Relaxed structures: Tl(0001) on YPO4(100) (zircon structure)

The metal film is strained to fit the substrate, and the learned potential PET-MAD placed it. DFT then relaxed the substrate's upper half and the film's two nearest planes, with the rest of the film rigid.

The strained film alone (48 Tl atoms), relaxed in r2SCAN+rVV10:
48
Lattice="0 6.8764 0 -18.0565 0 0 0 0 31.2486" pbc="T T F"
Tl -5.288 0.029 17.001
Tl -5.29 3.464 16.992
Tl -11.354 0.373 17.132
Tl -2.337 1.327 17.121
Tl -11.351 3.807 17.129
Tl -2.345 4.773 17.126
Tl -17.468 3.097 17.22
Tl -17.458 6.533 17.219
Tl -14.455 1.539 17.277
Tl -8.343 2.37 17.302
Tl -14.452 4.974 17.28
Tl -8.334 5.808 17.303
Tl -6.693 0.552 19.917
Tl -12.714 2.601 19.917
Tl -3.743 2.593 19.894
Tl -6.689 3.989 19.914
Tl -12.714 6.037 19.919
Tl -3.744 6.036 19.901
Tl -15.78 0.087 20.009
Tl -9.793 1.175 19.988
Tl -0.705 1.42 19.987
Tl -15.781 3.523 20.01
Tl -9.792 4.615 19.988
Tl -0.705 4.857 19.989
Tl -11.693 0.58 22.666
Tl -2.665 0.58 22.666
Tl -14.703 1.726 22.666
Tl -5.674 1.726 22.666
Tl -17.712 2.872 22.666
Tl -8.684 2.872 22.666
Tl -11.693 4.019 22.666
Tl -2.665 4.019 22.666
Tl -14.703 5.165 22.666
Tl -5.674 5.165 22.666
Tl -17.712 6.311 22.666
Tl -8.684 6.311 22.666
Tl -9.687 0.962 25.424
Tl -0.659 0.962 25.424
Tl -12.696 2.108 25.424
Tl -3.668 2.108 25.424
Tl -15.706 3.255 25.424
Tl -6.678 3.255 25.424
Tl -9.687 4.401 25.424
Tl -0.659 4.401 25.424
Tl -12.696 5.547 25.424
Tl -3.668 5.547 25.424
Tl -15.706 6.693 25.424
Tl -6.678 6.693 25.424

The substrate's slab alone (72 O, 18 P and 18 Y atoms), relaxed in r2SCAN+rVV10:
108
Lattice="0 6.8764 0 -18.0565 0 0 0 0 31.2486" pbc="T T F"
O -14.056 0 5.5
O -8.037 0 5.5
O -2.018 0 5.5
O -14.535 3.437 5.5
O -8.517 3.437 5.5
O -2.498 3.437 5.5
P -15.065 0 6.622
P -9.046 0 6.622
P -3.027 0 6.622
O -16.069 1.187 6.608
O -10.05 1.187 6.608
O -4.031 1.187 6.608
O -12.52 2.251 6.607
O -6.501 2.251 6.607
O -0.482 2.251 6.607
P -13.526 3.439 6.621
P -7.507 3.439 6.621
P -1.488 3.439 6.621
O -12.521 4.627 6.606
O -6.503 4.627 6.606
O -0.484 4.627 6.606
O -16.069 5.688 6.609
O -10.051 5.688 6.609
O -4.032 5.688 6.609
Y -12.132 0 6.743
Y -6.113 0 6.743
Y -0.095 0 6.743
Y -16.459 3.439 6.745
Y -10.44 3.439 6.745
Y -4.421 3.439 6.745
O -14.171 0 7.91
O -8.152 0 7.91
O -2.133 0 7.91
O -14.418 3.438 7.911
O -8.399 3.438 7.911
O -2.38 3.438 7.911
O -17.518 0 8.936
O -11.499 0 8.936
O -5.48 0 8.936
O -17.091 3.439 8.935
O -11.072 3.439 8.935
O -5.053 3.439 8.935
P -16.552 0 10.141
Y -13.542 0 10.141
P -10.533 0 10.141
Y -7.524 0 10.141
P -4.514 0 10.141
Y -1.505 0 10.141
O -15.593 1.206 10.141
O -9.574 1.206 10.141
O -3.556 1.206 10.141
O -12.996 2.233 10.141
O -6.978 2.233 10.141
O -0.959 2.233 10.141
Y -15.047 3.438 10.141
P -12.038 3.438 10.141
Y -9.028 3.438 10.141
P -6.019 3.438 10.141
Y -3.009 3.438 10.141
P 0 3.438 10.141
O -12.996 4.644 10.141
O -6.978 4.644 10.141
O -0.959 4.644 10.141
O -15.593 5.671 10.141
O -9.574 5.671 10.141
O -3.556 5.671 10.141
O -17.518 0 11.346
O -11.499 0 11.346
O -5.481 0 11.346
O -17.091 3.439 11.346
O -11.072 3.439 11.346
O -5.053 3.439 11.346
O -14.418 3.437 12.37
O -8.399 3.437 12.37
O -2.38 3.437 12.37
O -14.17 6.874 12.37
O -8.151 6.874 12.37
O -2.132 6.874 12.37
Y -16.457 3.437 13.537
Y -10.438 3.437 13.537
Y -4.42 3.437 13.537
Y -12.132 6.875 13.538
Y -6.113 6.875 13.538
Y -0.094 6.875 13.538
O -16.069 1.186 13.668
O -10.05 1.186 13.668
O -4.031 1.186 13.668
O -12.519 2.25 13.673
O -6.5 2.25 13.673
O -0.481 2.25 13.673
P -13.525 3.437 13.659
P -7.506 3.437 13.659
P -1.487 3.437 13.659
O -12.521 4.626 13.673
O -6.502 4.626 13.673
O -0.483 4.626 13.673
O -16.069 5.688 13.672
O -10.05 5.688 13.672
O -4.031 5.688 13.672
P -15.063 6.875 13.658
P -9.045 6.875 13.658
P -3.026 6.875 13.658
O -14.055 0.001 14.781
O -8.036 0.001 14.781
O -2.017 0.001 14.781
O -14.534 3.434 14.78
O -8.515 3.434 14.78
O -2.497 3.434 14.78

The strained film alone (48 Tl atoms), relaxed in r2SCAN+rVV10:
48
Lattice="0 6.8764 0 -18.0565 0 0 0 0 31.2486" pbc="T T F"
Tl -10.549 0.42 16.992
Tl -1.52 0.42 16.992
Tl -13.558 1.566 16.992
Tl -4.53 1.566 16.992
Tl -16.567 2.712 16.992
Tl -7.539 2.712 16.992
Tl -10.549 3.858 16.992
Tl -1.52 3.858 16.992
Tl -13.558 5.004 16.992
Tl -4.53 5.004 16.992
Tl -16.567 6.15 16.992
Tl -7.539 6.15 16.992
Tl -14.747 0.151 19.766
Tl -5.719 0.151 19.766
Tl -17.757 1.297 19.766
Tl -8.728 1.297 19.766
Tl -11.738 2.443 19.766
Tl -2.71 2.443 19.766
Tl -14.747 3.589 19.766
Tl -5.719 3.589 19.766
Tl -17.757 4.735 19.766
Tl -8.729 4.735 19.766
Tl -11.738 5.881 19.766
Tl -2.71 5.881 19.766
Tl -10.638 0.548 22.494
Tl -1.61 0.548 22.494
Tl -13.647 1.694 22.494
Tl -4.619 1.694 22.494
Tl -16.657 2.84 22.494
Tl -7.628 2.84 22.494
Tl -10.638 3.986 22.494
Tl -1.61 3.986 22.494
Tl -13.647 5.132 22.494
Tl -4.619 5.132 22.494
Tl -16.657 6.278 22.494
Tl -7.628 6.278 22.494
Tl -17.66 0.93 25.252
Tl -8.632 0.93 25.252
Tl -11.641 2.076 25.252
Tl -2.613 2.076 25.252
Tl -14.65 3.222 25.252
Tl -5.622 3.222 25.252
Tl -17.66 4.368 25.252
Tl -8.632 4.368 25.252
Tl -11.641 5.514 25.252
Tl -2.613 5.514 25.252
Tl -14.65 6.66 25.252
Tl -5.622 6.66 25.252
